Relaxed structures: Ru(0001) on YF3(010) (β-YF3 structure)

The metal film is strained to fit the substrate, and the learned potential PET-MAD placed it. DFT then relaxed the substrate's upper half and the film's two nearest planes, with the rest of the film rigid.

The substrate's slab alone (72 F and 24 Y atoms), relaxed in r2SCAN+rVV10:
96
Lattice="4.3468 0 0 0 19.0931 0 0 0 32.7246" pbc="T T F"
F 3.74 1.011 5.5
F 2.777 4.194 5.5
F 3.74 7.376 5.5
F 2.777 10.558 5.5
F 3.74 13.74 5.5
F 2.777 16.922 5.5
F 1.718 0.136 6.714
F 0.452 3.318 6.714
F 1.718 6.5 6.714
F 0.452 9.683 6.714
F 1.718 12.865 6.714
F 0.452 16.047 6.714
Y 2.52 2.38 6.757
Y 3.997 5.563 6.757
Y 2.52 8.745 6.757
Y 3.997 11.927 6.757
Y 2.52 15.109 6.757
Y 3.997 18.291 6.757
F 3.788 1.054 8.074
F 2.729 4.236 8.074
F 3.788 7.418 8.074
F 2.729 10.6 8.074
F 3.788 13.783 8.074
F 2.729 16.965 8.074
F 1.644 2.139 8.891
F 0.527 5.321 8.892
F 1.644 8.503 8.891
F 0.527 11.685 8.892
F 1.644 14.867 8.891
F 0.527 18.05 8.892
Y 0.281 0.831 10.19
F 3.969 3.042 10.198
Y 1.89 4.013 10.19
F 2.55 6.225 10.197
Y 0.281 7.196 10.19
F 3.969 9.407 10.198
Y 1.89 10.378 10.19
F 2.55 12.589 10.197
Y 0.281 13.56 10.19
F 3.969 15.771 10.198
Y 1.89 16.742 10.19
F 2.55 18.953 10.197
F 1.66 2.126 11.468
F 0.514 5.308 11.468
F 1.66 8.49 11.468
F 0.514 11.672 11.468
F 1.66 14.855 11.468
F 0.514 18.037 11.468
F 3.833 1.056 12.332
F 2.687 4.239 12.332
F 3.833 7.421 12.332
F 2.687 10.603 12.332
F 3.833 13.785 12.332
F 2.687 16.967 12.332
F 1.796 0.137 13.6
Y 2.455 2.349 13.607
F 0.376 3.32 13.6
Y 4.064 5.531 13.607
F 1.796 6.502 13.6
Y 2.455 8.713 13.607
F 0.376 9.684 13.6
Y 4.064 11.895 13.607
F 1.796 12.866 13.6
Y 2.455 15.078 13.607
F 0.376 16.049 13.6
Y 4.064 18.26 13.607
F 3.817 1.04 14.906
F 2.7 4.222 14.906
F 3.817 7.404 14.906
F 2.7 10.586 14.906
F 3.817 13.768 14.906
F 2.7 16.951 14.906
F 1.614 2.123 15.72
F 0.556 5.306 15.72
F 1.614 8.488 15.72
F 0.556 11.67 15.72
F 1.614 14.852 15.72
F 0.556 18.034 15.72
Y 0.347 0.795 17.037
Y 1.823 3.978 17.036
Y 0.347 7.16 17.037
Y 1.823 10.342 17.036
Y 0.347 13.524 17.037
Y 1.823 16.706 17.036
F 3.891 3.04 17.08
F 2.625 6.222 17.08
F 3.891 9.405 17.08
F 2.625 12.587 17.08
F 3.891 15.769 17.08
F 2.625 18.951 17.08
F 1.566 2.165 18.293
F 0.604 5.347 18.293
F 1.566 8.529 18.293
F 0.604 11.711 18.293
F 1.566 14.893 18.293
F 0.604 18.075 18.293

The strained film alone (56 Ru atoms), relaxed in r2SCAN+rVV10:
56
Lattice="4.3468 0 0 0 19.0931 0 0 0 32.7246" pbc="T T F"
Ru 1.176 0.29 20.558
Ru 3.35 1.654 20.558
Ru 1.176 3.018 20.558
Ru 3.35 4.381 20.558
Ru 1.176 5.745 20.558
Ru 3.35 7.109 20.558
Ru 1.176 8.473 20.558
Ru 3.35 9.837 20.558
Ru 1.176 11.2 20.558
Ru 3.35 12.564 20.558
Ru 1.176 13.928 20.558
Ru 3.35 15.292 20.558
Ru 1.176 16.655 20.558
Ru 3.35 18.019 20.558
Ru 4.036 0.29 22.652
Ru 1.863 1.654 22.652
Ru 4.036 3.018 22.652
Ru 1.863 4.381 22.652
Ru 4.036 5.745 22.652
Ru 1.863 7.109 22.652
Ru 4.036 8.473 22.652
Ru 1.863 9.837 22.652
Ru 4.036 11.2 22.652
Ru 1.863 12.564 22.652
Ru 4.036 13.928 22.652
Ru 1.863 15.292 22.652
Ru 4.036 16.655 22.652
Ru 1.863 18.019 22.652
Ru 1.188 0.29 24.817
Ru 3.361 1.654 24.817
Ru 1.188 3.018 24.817
Ru 3.361 4.382 24.817
Ru 1.188 5.746 24.817
Ru 3.361 7.109 24.817
Ru 1.188 8.473 24.817
Ru 3.361 9.837 24.817
Ru 1.188 11.201 24.817
Ru 3.361 12.565 24.817
Ru 1.188 13.928 24.817
Ru 3.361 15.292 24.817
Ru 1.188 16.656 24.817
Ru 3.361 18.02 24.817
Ru 4.086 0.29 26.945
Ru 1.912 1.654 26.945
Ru 4.086 3.018 26.945
Ru 1.912 4.382 26.945
Ru 4.086 5.746 26.945
Ru 1.912 7.109 26.945
Ru 4.086 8.473 26.945
Ru 1.912 9.837 26.945
Ru 4.086 11.201 26.945
Ru 1.912 12.565 26.945
Ru 4.086 13.928 26.945
Ru 1.912 15.292 26.945
Ru 4.086 16.656 26.945
Ru 1.912 18.02 26.945
